Relaxed point defects in ScMnGe (Pnma)

Each is one defect in a periodic cell, named by the atoms that it adds and removes. Nearby atoms may have rearranged, and its site needn't be the most stable one. Unless it was free, the lattice is the bulk crystal's, which may come from another functional.

One Mn vacancy (Ge32Mn31Sc32, net moment 3.7 μB), relaxed in r2SCAN:
95
Lattice="-13.4599 0 -0.1163 -13.3921 -7.8772 7.7613 -13.3921 7.8772 7.7613" pbc="T T T"
Ge -15.183 -0.989 0.886
Ge -8.463 -0.989 0.951
Sc -6.49 0.985 1.338
Sc -13.214 0.985 1.374
Sc -16.568 0.985 2.376
Sc -9.84 0.985 2.424
Ge -11.812 -0.965 2.879
Ge -5.075 -0.986 2.901
Ge -11.812 2.934 2.879
Mn -14.342 -0.989 3.329
Mn -14.342 2.959 3.329
Mn -7.614 -0.985 3.391
Mn -7.614 2.955 3.391
Mn -19.248 -2.955 4.241
Mn -19.264 0.985 4.236
Mn -12.516 -2.948 4.293
Ge -21.784 -2.953 4.734
Ge -21.801 0.985 4.727
Ge -21.784 4.922 4.734
Ge -15.045 -2.952 4.791
Ge -15.058 0.985 4.756
Ge -15.045 4.921 4.791
Sc -17.002 -4.924 5.189
Sc -17.005 -0.978 5.194
Sc -17.005 2.948 5.194
Sc -10.28 -4.933 5.259
Sc -10.278 -0.991 5.261
Sc -10.278 2.96 5.261
Sc -20.366 -4.922 6.289
Sc -13.633 -4.928 6.342
Sc -20.368 -0.987 6.293
Sc -13.616 -0.911 6.294
Sc -13.616 2.88 6.294
Sc -20.368 2.956 6.293
Ge -18.392 -2.954 6.674
Ge -11.678 -2.947 6.73
Ge -25.102 0.985 6.689
Ge -18.4 0.985 6.681
Ge -18.392 4.923 6.674
Ge -11.678 4.916 6.73
Mn -22.568 -6.893 7.223
Mn -22.576 -2.951 7.224
Mn -22.558 0.985 7.218
Mn -15.83 0.985 7.248
Mn -22.576 4.92 7.224
Mn -15.837 -6.893 7.278
Mn -15.835 -2.95 7.273
Mn -15.835 4.919 7.273
Mn -24.419 -4.912 8.131
Mn -24.409 -0.998 8.124
Mn -24.409 2.967 8.124
Mn -24.419 6.881 8.131
Mn -17.675 -4.92 8.171
Mn -17.687 -0.983 8.17
Mn -17.687 2.952 8.17
Mn -17.675 6.889 8.171
Ge -28.575 -4.919 8.648
Ge -21.855 -4.919 8.713
Ge -21.857 -0.985 8.722
Ge -21.857 2.954 8.722
Ge -15.118 -0.984 8.754
Ge -15.118 2.953 8.754
Sc -26.6 -2.954 9.053
Sc -19.882 -2.95 9.104
Sc -26.624 0.985 9.06
Sc -19.885 0.985 9.105
Sc -26.6 4.923 9.053
Sc -19.882 4.919 9.104
Sc -29.968 -2.948 10.135
Sc -29.968 0.985 10.139
Sc -29.968 4.918 10.135
Sc -23.254 -2.961 10.201
Sc -23.245 0.985 10.213
Sc -23.254 4.93 10.201
Ge -25.199 -0.984 10.619
Ge -25.199 2.953 10.619
Ge -18.467 -4.922 10.663
Ge -18.467 -0.984 10.666
Ge -18.467 2.953 10.666
Mn -27.738 -0.989 11.089
Mn -27.738 2.959 11.089
Mn -21.006 -0.986 11.154
Mn -21.006 2.955 11.154
Mn -32.64 -2.953 12.003
Mn -32.635 0.985 12.003
Mn -25.908 -2.96 12.055
Mn -25.9 0.985 12.07
Ge -35.17 0.985 12.493
Ge -28.437 0.985 12.543
Sc -30.394 -0.984 12.95
Sc -23.672 -0.975 13.02
Sc -33.758 -0.986 14.051
Sc -27.026 -0.98 14.104
Ge -31.785 0.985 14.439
Ge -25.066 0.985 14.526
